Relaxed structures: Cu3Au(111) on ZrC(001) (rock salt structure)

The metal film is strained to fit the substrate, and the learned potential PET-MAD placed it. DFT then relaxed the substrate's upper half and the film's two nearest planes, with the rest of the film rigid.

The interface (24 Au, 52 C, 72 Cu and 52 Zr atoms), relaxed in r2SCAN+rVV10:
200
Lattice="3.3255 9.9766 0 -13.3021 3.3255 0 0 0 27.088" pbc="T T F"
C 0 -0.001 5.5
C -9.976 3.324 5.5
C -6.651 3.324 5.5
C -3.325 3.325 5.5
C 0 3.325 5.5
C -9.976 6.65 5.5
C -6.651 6.65 5.5
C -3.325 6.65 5.5
C 0 6.65 5.5
C -9.976 9.976 5.5
C -6.651 9.976 5.5
C -3.325 9.976 5.5
C 0 9.976 5.5
Zr -4.988 1.663 5.564
Zr -1.663 1.663 5.564
Zr -11.639 4.988 5.564
Zr -8.314 4.988 5.564
Zr -4.988 4.988 5.564
Zr -1.663 4.988 5.564
Zr 1.663 4.988 5.564
Zr -8.314 8.314 5.564
Zr -4.988 8.314 5.564
Zr -1.663 8.314 5.564
Zr 1.663 8.314 5.564
Zr -8.314 11.639 5.564
Zr -4.988 11.639 5.564
Zr 0 0 7.834
C -4.988 1.663 7.834
C -1.663 1.663 7.834
Zr -9.977 3.325 7.834
Zr -6.651 3.325 7.834
Zr -3.325 3.325 7.834
Zr 0 3.326 7.834
C -11.639 4.988 7.834
C -8.314 4.988 7.834
C -4.988 4.988 7.834
C -1.663 4.988 7.834
C 1.663 4.988 7.834
Zr -9.977 6.651 7.834
Zr -6.651 6.651 7.834
Zr -3.325 6.651 7.834
Zr 0 6.651 7.834
C -8.314 8.314 7.834
C -4.988 8.314 7.834
C -1.663 8.314 7.834
C 1.663 8.314 7.834
Zr -9.977 9.977 7.834
Zr -6.651 9.977 7.834
Zr -3.325 9.977 7.834
Zr 0 9.977 7.834
C -8.314 11.639 7.834
C -4.988 11.639 7.834
C 0 0.007 10.193
Zr -4.986 1.657 10.163
Zr -1.672 1.661 10.168
C -9.975 3.324 10.206
C -6.648 3.319 10.169
C -3.325 3.322 10.196
C -0.003 3.321 10.183
Zr -11.636 4.985 10.17
Zr -8.312 4.985 10.173
Zr -4.99 4.987 10.168
Zr -1.667 4.984 10.162
C -9.969 6.649 10.194
C -3.335 6.647 10.189
C 0.006 6.646 10.181
C -6.652 6.653 10.209
Zr -11.634 8.311 10.158
Zr -8.305 8.319 10.179
Zr -4.998 8.316 10.179
Zr -1.67 8.309 10.161
Zr 1.669 8.32 10.163
C -9.975 9.978 10.196
C -6.652 9.984 10.199
C -3.327 9.97 10.2
C -0.006 9.973 10.188
Zr -8.31 11.648 10.177
Zr -4.991 11.636 10.172
Zr -6.633 3.298 12.407
Zr -0.007 3.329 12.441
Zr -3.335 6.638 12.446
Zr 0.023 6.638 12.431
Zr -9.978 6.66 12.447
Zr -0.001 0.033 12.46
C -4.985 1.653 12.48
C -1.692 1.655 12.528
Zr -9.967 3.323 12.504
Zr -3.321 3.319 12.491
C -11.641 4.979 12.509
C -8.293 4.968 12.51
C -4.997 4.974 12.502
C -1.659 4.984 12.486
Zr -6.656 6.641 12.505
C -11.635 8.292 12.507
C -8.314 8.339 12.507
C -5.002 8.331 12.528
C -1.662 8.291 12.483
C 1.656 8.317 12.454
Zr -0.024 9.95 12.457
Zr -9.974 9.988 12.466
Zr -6.655 10 12.486
Zr -3.329 9.965 12.485
C -4.963 11.637 12.524
C -8.337 11.66 12.528
Cu -7.937 4.553 14.44
Cu -1.504 5.268 14.442
Cu -1.651 7.861 14.407
Cu -2.089 1.392 14.498
Cu -5.268 4.686 14.464
Cu -11.571 4.966 14.491
Cu -11.691 7.957 14.485
Cu -8.121 8.526 14.485
Cu -5.234 8.533 14.515
Cu -8.697 11.785 14.516
Cu -4.625 11.835 14.522
Au 1.855 8.717 14.625
Au -5.073 1.941 14.711
Au -0.35 3.036 15.23
Au -9.42 6.438 15.184
Cu 0.415 6.724 15.247
Cu -10.349 9.758 15.203
Cu -9.978 3.235 15.33
Au -3.727 6.592 15.269
Cu -3.011 9.674 15.26
Cu -0.492 9.677 15.32
Cu -3.098 3.66 15.369
Cu -6.65 6.627 15.414
Au -6.677 10.563 15.437
Cu -6.743 2.259 16.818
Cu -8.305 4.154 16.829
Cu -7.089 8.545 16.889
Cu -8.352 12.655 16.998
Au -2.465 0.787 17.139
Au -5.894 4.816 17.078
Au -10.747 5.047 17.127
Au -0.89 5.714 17.131
Cu -10.015 7.903 17.097
Cu 2.502 8.741 17.103
Au -8.959 10.233 17.15
Cu 0.037 1.261 17.189
Cu -4.302 2.737 17.248
Cu 0.92 3.772 17.215
Cu -2.492 7.913 17.153
Cu 0.037 8.224 17.231
Au -4.53 9.851 17.192
Cu -1.659 3.214 17.347
Cu -3.381 5.266 17.328
Cu 1.66 6.321 17.308
Cu -5.04 7.313 17.309
Cu -1.794 10.381 17.281
Cu -8.126 6.471 17.413
Cu -5.969 12.044 17.394
Cu -3.773 1.424 19.351
Cu -1.279 1.701 19.351
Cu -10.424 3.086 19.351
Au -7.93 3.363 19.351
Cu -5.436 3.641 19.351
Au -2.942 3.918 19.351
Cu -0.448 4.195 19.351
Cu -12.087 5.303 19.351
Cu -9.593 5.58 19.351
Cu -7.099 5.858 19.351
Cu -4.604 6.135 19.351
Cu -2.11 6.412 19.351
Cu 0.384 6.689 19.351
Au -11.256 7.797 19.351
Cu -8.761 8.075 19.351
Au -6.267 8.352 19.351
Cu -3.773 8.629 19.351
Au -1.279 8.906 19.351
Cu 1.215 9.183 19.351
Cu -10.424 10.292 19.351
Cu -7.93 10.569 19.351
Cu -5.436 10.846 19.351
Cu -2.942 11.123 19.351
Au -9.593 12.786 19.351
Au -5.159 2.07 21.497
Cu -2.665 2.347 21.497
Au -0.17 2.624 21.497
Cu -11.81 3.733 21.497
Cu -9.316 4.01 21.497
Cu -6.822 4.287 21.497
Cu -4.327 4.564 21.497
Cu -1.833 4.841 21.497
Cu 0.661 5.119 21.497
Cu -10.978 6.227 21.497
Au -8.484 6.504 21.497
Cu -5.99 6.781 21.497
Au -3.496 7.058 21.497
Cu -1.002 7.336 21.497
Au 1.492 7.613 21.497
Cu -10.147 8.721 21.497
Cu -7.653 8.998 21.497
Cu -5.159 9.275 21.497
Cu -2.665 9.553 21.497
Cu -0.17 9.83 21.497
Cu 2.324 10.107 21.497
Cu -9.316 11.215 21.497
Au -6.821 11.492 21.497
Cu -4.327 11.77 21.497

The strained film alone (24 Au and 72 Cu atoms), relaxed in r2SCAN+rVV10:
96
Lattice="3.3255 9.9766 0 -13.3021 3.3255 0 0 0 27.088" pbc="T T F"
Cu -8.132 4.061 13.941
Cu -2.562 1.085 14.615
Au -9.517 6.012 14.844
Au 1.958 8.793 14.8
Cu -1.478 4.913 14.884
Au -4.288 5.823 14.857
Au -5.074 1.521 14.97
Cu -5.982 3.837 15.02
Cu -2.16 7.192 14.958
Cu -5.325 8.185 15.031
Cu -8.362 8.359 15.045
Cu -8.892 11.282 14.983
Au -0.523 2.51 15.068
Cu -10.091 3.03 15.147
Cu -3.3 3.405 15.104
Cu -6.93 6.237 15.139
Cu 0.283 6.855 15.109
Cu -3.135 9.364 15.125
Cu -10.59 9.566 15.076
Cu -4.407 11.883 15.144
Cu -12.473 3.672 15.183
Cu 1.025 4.54 15.219
Cu -0.678 9.135 15.238
Au -6.588 10.406 15.434
Cu -8.163 4.172 16.297
Cu -10.317 7.532 16.726
Cu -6.862 8.25 16.917
Au -10.658 4.779 17.13
Cu -3.278 5.243 17.145
Cu -8.233 12.291 17.149
Au -2.514 0.651 17.171
Cu -1.727 3.167 17.211
Au -0.789 5.67 17.21
Cu -4.65 7.343 17.24
Cu -2.336 7.917 17.21
Cu 2.615 8.498 17.234
Au -8.978 9.748 17.188
Au -4.423 9.945 17.184
Cu 0.016 1.066 17.308
Cu -6.607 2.448 17.257
Cu -4.218 2.805 17.28
Cu 0.76 3.392 17.324
Au -5.902 5.074 17.27
Cu 1.686 6.15 17.276
Cu -8.324 6.383 17.329
Cu 0.157 8.125 17.294
Cu -1.783 10.346 17.267
Cu -5.827 12.172 17.327
Cu -3.773 1.424 19.351
Cu -1.279 1.701 19.351
Cu -10.424 3.086 19.351
Au -7.93 3.363 19.351
Cu -5.436 3.641 19.351
Au -2.942 3.918 19.351
Cu -0.448 4.195 19.351
Cu -12.087 5.303 19.351
Cu -9.593 5.58 19.351
Cu -7.099 5.858 19.351
Cu -4.604 6.135 19.351
Cu -2.11 6.412 19.351
Cu 0.384 6.689 19.351
Au -11.256 7.797 19.351
Cu -8.761 8.075 19.351
Au -6.267 8.352 19.351
Cu -3.773 8.629 19.351
Au -1.279 8.906 19.351
Cu 1.215 9.183 19.351
Cu -10.424 10.292 19.351
Cu -7.93 10.569 19.351
Cu -5.436 10.846 19.351
Cu -2.942 11.123 19.351
Au -9.593 12.786 19.351
Au -5.159 2.07 21.497
Cu -2.665 2.347 21.497
Au -0.17 2.624 21.497
Cu -11.81 3.733 21.497
Cu -9.316 4.01 21.497
Cu -6.822 4.287 21.497
Cu -4.327 4.564 21.497
Cu -1.833 4.841 21.497
Cu 0.661 5.119 21.497
Cu -10.978 6.227 21.497
Au -8.484 6.504 21.497
Cu -5.99 6.781 21.497
Au -3.496 7.058 21.497
Cu -1.002 7.336 21.497
Au 1.492 7.613 21.497
Cu -10.147 8.721 21.497
Cu -7.653 8.998 21.497
Cu -5.159 9.275 21.497
Cu -2.665 9.553 21.497
Cu -0.17 9.83 21.497
Cu 2.324 10.107 21.497
Cu -9.316 11.215 21.497
Au -6.821 11.492 21.497
Cu -4.327 11.77 21.497

The substrate's slab alone (52 C and 52 Zr atoms), relaxed in r2SCAN+rVV10:
104
Lattice="3.3255 9.9766 0 -13.3021 3.3255 0 0 0 27.088" pbc="T T F"
C 0 -0.001 5.5
C -9.976 3.324 5.5
C -6.651 3.324 5.5
C -3.325 3.325 5.5
C 0 3.325 5.5
C -9.976 6.65 5.5
C -6.651 6.65 5.5
C -3.325 6.65 5.5
C 0 6.65 5.5
C -9.976 9.976 5.5
C -6.651 9.976 5.5
C -3.325 9.976 5.5
C 0 9.976 5.5
Zr -4.988 1.663 5.564
Zr -1.663 1.663 5.564
Zr -11.639 4.988 5.564
Zr -8.314 4.988 5.564
Zr -4.988 4.988 5.564
Zr -1.663 4.988 5.564
Zr 1.663 4.988 5.564
Zr -8.314 8.314 5.564
Zr -4.988 8.314 5.564
Zr -1.663 8.314 5.564
Zr 1.663 8.314 5.564
Zr -8.314 11.639 5.564
Zr -4.988 11.639 5.564
Zr 0 0 7.834
C -4.988 1.663 7.834
C -1.663 1.663 7.834
Zr -9.977 3.325 7.834
Zr -6.651 3.325 7.834
Zr -3.325 3.325 7.834
Zr 0 3.326 7.834
C -11.639 4.988 7.834
C -8.314 4.988 7.834
C -4.988 4.988 7.834
C -1.663 4.988 7.834
C 1.663 4.988 7.834
Zr -9.977 6.651 7.834
Zr -6.651 6.651 7.834
Zr -3.325 6.651 7.834
Zr 0 6.651 7.834
C -8.314 8.314 7.834
C -4.988 8.314 7.834
C -1.663 8.314 7.834
C 1.663 8.314 7.834
Zr -9.977 9.977 7.834
Zr -6.651 9.977 7.834
Zr -3.325 9.977 7.834
Zr 0 9.977 7.834
C -8.314 11.639 7.834
C -4.988 11.639 7.834
C 0 0 10.192
Zr -4.988 1.663 10.164
Zr -1.663 1.663 10.164
C -9.976 3.325 10.192
C -6.651 3.325 10.192
C -3.325 3.325 10.192
C 0 3.326 10.192
Zr -11.639 4.988 10.164
Zr -8.314 4.988 10.164
Zr -4.988 4.988 10.164
Zr -1.663 4.988 10.164
Zr 1.663 4.988 10.164
C -9.977 6.651 10.192
C -6.651 6.651 10.192
C -3.325 6.651 10.192
C 0 6.651 10.192
Zr -8.314 8.314 10.164
Zr -4.988 8.314 10.164
Zr -1.663 8.314 10.164
Zr 1.663 8.314 10.164
C -9.976 9.977 10.192
C -6.651 9.977 10.192
C -3.325 9.977 10.192
C 0 9.977 10.192
Zr -8.314 11.639 10.164
Zr -4.988 11.639 10.164
Zr 0 0 12.447
Zr -9.977 3.325 12.447
Zr -6.651 3.325 12.447
Zr -3.326 3.325 12.447
Zr 0 3.325 12.447
Zr -9.977 6.651 12.447
Zr -6.651 6.651 12.447
Zr -3.326 6.651 12.447
Zr 0 6.651 12.447
Zr -9.977 9.977 12.447
Zr -6.651 9.977 12.447
Zr -3.326 9.977 12.447
Zr 0 9.977 12.447
C -4.988 1.663 12.505
C -1.663 1.663 12.505
C -11.639 4.989 12.505
C -8.314 4.989 12.505
C -4.988 4.989 12.505
C -1.663 4.989 12.505
C 1.663 4.989 12.505
C -8.314 8.314 12.505
C -4.988 8.314 12.505
C -1.663 8.314 12.505
C 1.663 8.314 12.505
C -8.314 11.64 12.505
C -4.988 11.64 12.505

The strained film alone (24 Au and 72 Cu atoms), relaxed in r2SCAN+rVV10:
96
Lattice="3.3255 9.9766 0 -13.3021 3.3255 0 0 0 27.088" pbc="T T F"
Au -5.549 2.063 14.767
Au -0.56 2.617 14.767
Au -8.874 6.497 14.767
Au -3.886 7.051 14.767
Au 1.102 7.605 14.767
Au -7.211 11.485 14.767
Cu -3.071 2.458 14.851
Cu -12.189 3.729 14.855
Cu -9.639 3.971 14.857
Cu -7.201 4.283 14.855
Cu -4.651 4.525 14.857
Cu -2.212 4.837 14.855
Cu 0.337 5.08 14.857
Cu -11.384 6.338 14.851
Cu -6.396 6.892 14.851
Cu -1.408 7.446 14.851
Cu -10.526 8.717 14.855
Cu -7.976 8.959 14.857
Cu -5.538 9.271 14.855
Cu -2.988 9.514 14.857
Cu -0.55 9.826 14.855
Cu 2 10.068 14.857
Cu -9.722 11.326 14.851
Cu -4.733 11.88 14.851
Au -2.704 0.898 16.942
Cu -0.211 1.166 16.94
Cu -6.865 2.832 16.944
Cu -1.877 3.386 16.944
Au -11.018 4.778 16.942
Cu -8.524 5.046 16.94
Au -6.029 5.332 16.942
Cu -3.536 5.6 16.94
Au -1.041 5.886 16.942
Cu 1.452 6.154 16.94
Cu -10.191 7.266 16.944
Cu -5.203 7.82 16.944
Cu -0.214 8.375 16.944
Au -9.355 9.766 16.942
Cu -6.862 10.034 16.94
Au -4.367 10.32 16.942
Cu -1.873 10.588 16.94
Cu -8.528 12.254 16.944
Cu -9.374 2.537 16.953
Cu -4.386 3.091 16.953
Cu 0.602 3.646 16.953
Cu -7.712 7.525 16.953
Cu -2.723 8.08 16.953
Cu 2.265 8.634 16.953
Cu -4.055 1.636 19.069
Cu -1.561 1.914 19.069
Cu -10.706 3.299 19.069
Au -8.212 3.576 19.069
Cu -5.718 3.854 19.069
Au -3.224 4.131 19.069
Cu -0.729 4.408 19.069
Cu -12.369 5.516 19.069
Cu -9.875 5.793 19.069
Cu -7.38 6.071 19.069
Cu -4.886 6.348 19.069
Cu -2.392 6.625 19.069
Cu 0.102 6.902 19.069
Au -11.537 8.01 19.069
Cu -9.043 8.288 19.069
Au -6.549 8.565 19.069
Cu -4.055 8.842 19.069
Au -1.561 9.119 19.069
Cu 0.933 9.396 19.069
Cu -10.706 10.505 19.069
Cu -8.212 10.782 19.069
Cu -5.718 11.059 19.069
Cu -3.224 11.336 19.069
Au -9.875 12.999 19.069
Cu -1.284 0.343 21.214
Cu -7.935 2.006 21.214
Au -5.441 2.283 21.214
Cu -2.946 2.56 21.214
Au -0.452 2.837 21.214
Cu -12.092 3.946 21.214
Cu -9.597 4.223 21.214
Cu -7.103 4.5 21.214
Cu -4.609 4.777 21.214
Cu -2.115 5.054 21.214
Cu 0.379 5.332 21.214
Cu -11.26 6.44 21.214
Au -8.766 6.717 21.214
Cu -6.272 6.994 21.214
Au -3.778 7.271 21.214
Cu -1.284 7.549 21.214
Au 1.21 7.826 21.214
Cu -10.429 8.934 21.214
Cu -7.935 9.211 21.214
Cu -5.441 9.488 21.214
Cu -2.946 9.766 21.214
Cu -0.452 10.043 21.214
Cu -9.597 11.428 21.214
Au -7.103 11.705 21.214
